Relaxed surfaces of Rb2PbF6 (P-3m1)

Miller indices refer to the conventional cell with roughly a = 6.2 Å, c = 4.7 Å. A slab's termination, or an adsorbate's site, needn't be the most stable one. Unless it was free, the lattice is the bulk crystal's, which may come from another functional.

A (0001) slab (18 F, 3 Pb and 6 Rb atoms), relaxed in r2SCAN:
27
Lattice="6.1716 0 0 -3.0858 5.3448 0 0 0 28.215" pbc="T T F"
Rb 3.086 1.782 8.117
F 0 1.726 8.22
F -1.591 4.482 8.22
F 1.591 4.482 8.22
Pb 0 0 9.357
F 1.527 0.882 10.468
F 4.645 0.882 10.468
F 3.086 3.582 10.468
Rb 0 3.563 10.709
Rb 3.086 1.782 12.738
F 0 1.754 12.994
F -1.567 4.468 12.994
F 1.567 4.468 12.994
Pb 0 0 14.108
F 1.519 0.877 15.221
F 4.653 0.877 15.221
F 3.086 3.591 15.221
Rb 0 3.563 15.477
Rb 3.086 1.782 17.506
F 0 1.763 17.747
F -1.559 4.463 17.747
F 1.559 4.463 17.747
Pb 0 0 18.858
F 1.495 0.863 19.995
F 4.677 0.863 19.995
F 3.086 3.618 19.995
Rb 0 3.563 20.099

A (01-11) slab (18 F, 3 Pb and 6 Rb atoms), relaxed in r2SCAN:
27
Lattice="6.1716 0 0 -3.0858 7.1602 0 0 0 25.8409" pbc="T T F"
F 1.606 3.042 8.031
F 4.565 3.042 8.031
F 0 5.254 9.083
Pb 0 3.176 9.295
Rb 3.086 5.31 9.298
F 0 1.076 9.515
Rb 3.086 1.008 9.568
F 1.464 3.207 10.795
F 4.708 3.207 10.795
F -1.527 6.257 11.513
F 1.527 6.257 11.513
F 3.086 1.225 12.556
Rb 0 1.459 12.747
Pb 0 6.341 12.92
Rb 3.086 4.063 13.093
F 0 4.297 13.285
F -1.527 6.426 14.328
F 1.527 6.426 14.328
F 1.622 2.315 15.046
F 4.55 2.315 15.046
F 3.086 4.446 16.326
Rb 0 4.514 16.273
Rb 0 0.212 16.543
Pb 3.086 2.346 16.546
F 3.086 0.268 16.758
F 1.48 2.481 17.81
F 4.692 2.481 17.81

A (01-12) slab (30 F, 5 Pb and 10 Rb atoms), relaxed in r2SCAN:
45
Lattice="6.1716 0 0 0 11.7034 0 0 0 27.3496" pbc="T T F"
F 1.599 2.299 8.053
F 4.572 2.299 8.053
Rb 3.086 11.601 8.903
F 0 0 9.012
Pb 0 2.054 9.317
F 0 4.108 9.703
Rb 3.086 4.037 9.911
F 1.578 9.078 10.109
F 4.593 9.078 10.109
F 1.488 1.666 10.751
F 4.684 1.666 10.751
F 3.086 6.702 11.033
Rb 0 6.643 11.053
Pb 3.086 8.754 11.475
F 3.086 10.817 11.789
Rb 0 10.988 11.961
F 1.527 4.265 12.318
F 4.645 4.265 12.318
F 1.589 8.363 12.863
F 4.583 8.363 12.863
Rb 3.086 1.687 13.132
F 0 1.822 13.385
Pb 0 3.88 13.675
F 0 5.937 13.965
Rb 3.086 6.072 14.218
F 1.589 11.1 14.487
F 4.583 11.1 14.487
F 1.527 3.494 15.031
F 4.645 3.494 15.031
Rb 0 8.475 15.389
F 3.086 8.646 15.56
Pb 3.086 10.708 15.875
Rb 0 1.116 16.297
F 3.086 1.057 16.317
F 1.488 6.093 16.599
F 4.684 6.093 16.599
F 1.578 10.385 17.241
F 4.593 10.385 17.241
Rb 3.086 3.723 17.439
F 0 3.651 17.647
Pb 0 5.706 18.033
F 0 7.759 18.338
Rb 3.086 7.862 18.447
F 1.599 5.46 19.297
F 4.572 5.46 19.297

A (10-10) slab (18 F, 3 Pb and 6 Rb atoms), relaxed in r2SCAN:
27
Lattice="4.7647 0 0 0 6.1716 0 0 0 30.1528" pbc="T T F"
F 3.609 3.086 8.009
Rb 3.338 0 8.204
F 1.073 1.475 8.879
F 1.073 4.697 8.879
Pb 0.036 3.086 9.686
F 3.668 1.587 10.614
F 3.668 4.584 10.614
F 1.145 3.086 11.44
Rb 1.378 0 11.552
F 3.651 0 13.323
Rb 3.38 3.086 13.266
F 1.111 1.518 14.195
F 1.111 4.654 14.195
Pb 0 0 15.076
F 3.654 1.518 15.958
F 3.654 4.654 15.958
F 1.114 0 16.829
Rb 1.384 3.086 16.887
Rb 3.387 0 18.6
F 3.62 3.086 18.713
F 1.096 1.587 19.539
F 1.096 4.584 19.539
Pb 4.729 3.086 20.467
F 3.692 1.475 21.274
F 3.692 4.697 21.274
Rb 1.427 0 21.949
F 1.156 3.086 22.144
